Relaxed crystal structures

Cu3VO5Cl (Cm), relaxed in r2SCAN:
{"group": "Cm", "cell": {"a": 11.073, "b": 6.315, "c": 8.326, "beta": 90.11}, "sites": [["Cu", "2a", 0, 0, 0], ["Cu", "2a", 0.1638, 0, 0.2779], ["Cu", "2a", 0.3296, 0, 0.5566], ["Cu", "2a", 0.6675, 0, 0.0141], ["Cu", "4b", 0.4149, 0.2492, 0.2805], ["V", "2a", 0.001, 0, 0.5822], ["V", "2a", 0.3301, 0, 0.9744], ["O", "2a", 0.1482, 0, 0.508], ["O", "2a", 0.1825, 0, 0.0474], ["O", "2a", 0.3306, 0, 0.3223], ["O", "2a", 0.3344, 0, 0.7775], ["O", "2a", 0.9968, 0, 0.2341], ["O", "2a", 0.9994, 0, 0.7797], ["O", "4b", 0.4032, 0.2242, 0.052], ["O", "4b", 0.4274, 0.2763, 0.5057], ["Cl", "2a", 0.6628, 0, 0.2689], ["Cl", "2a", 0.668, 0, 0.7654]]}

Cu2O2Cl (P21/m), relaxed in r2SCAN:
{"group": "P2_1/m", "cell": {"a": 5.846, "b": 5.572, "c": 5.325, "beta": 115.44}, "sites": [["Cu", "2a", 0, 0, 0], ["Cu", "2e", 0.501, 0.25, 0.0051], ["O", "4f", 0.3457, -0.0025, 0.091], ["Cl", "2e", 0.0863, 0.25, 0.3692]]}

Cu2Cr2O7Cl2 (C2/m), relaxed in r2SCAN:
{"group": "C2/m", "cell": {"a": 9.974, "b": 6.719, "c": 7.179, "beta": 96.43}, "sites": [["Cu", "4e", 0.25, 0.25, 0], ["Cr", "4i", 0.0095, 0, 0.743], ["Cl", "4i", 0.3536, 0, 0.8652], ["O", "2c", 0, 0, 0.5], ["O", "4i", 0.1398, 0, 0.1924], ["O", "8j", 0.0902, 0.1966, 0.8273]]}

Cu2Cr2O7Cl2 (C2), relaxed in r2SCAN:
{"group": "C2", "cell": {"a": 8, "b": 7.925, "c": 6.796, "beta": 96.12}, "sites": [["Cu", "2a", 0, 0, 0], ["Cu", "2b", 0, 0.7324, 0.5], ["Cr", "4c", 0.1441, 0.4311, 0.1808], ["Cl", "4c", 0.1124, 0.9275, 0.3072], ["O", "2a", 0, 0.3339, 0], ["O", "4c", 0.0452, 0.5576, 0.3154], ["O", "4c", 0.2175, 0.0388, 0.9289], ["O", "4c", 0.2375, 0.286, 0.3092]]}

Cu2TcO4Cl3 (C2), relaxed in r2SCAN:
{"group": "C2", "cell": {"a": 9.182, "b": 6.848, "c": 8.786, "beta": 128.39}, "sites": [["Cu", "4c", 0.8615, 0, 0.0893], ["Tc", "2b", 0, 0.2889, 0.5], ["Cl", "2a", 0, 0.8254, 0], ["Cl", "4c", 0.7463, 0.7374, 0.1362], ["O", "4c", 0.8959, 0.1442, 0.2928], ["O", "4c", 0.1636, 0.4312, 0.5255]]}

Cu2TcO4Cl3 (P21), relaxed in r2SCAN:
{"group": "P2_1", "cell": {"a": 5.77, "b": 8.811, "c": 7.639, "beta": 91.02}, "sites": [["Cu", "2a", 0.0166, 0, 0.3161], ["Cu", "2a", 0.2396, 0.8975, 0.8204], ["Tc", "2a", 0.4923, 0.7701, 0.2061], ["O", "2a", 0.2449, 0.3266, 0.7127], ["O", "2a", 0.2714, 0.8569, 0.3198], ["O", "2a", 0.4661, 0.8222, 0.988], ["O", "2a", 0.48, 0.5781, 0.2271], ["Cl", "2a", 0.0094, 0.0023, 0.6166], ["Cl", "2a", 0.0636, 0.0496, 0.0253], ["Cl", "2a", 0.2763, 0.6718, 0.6763]]}
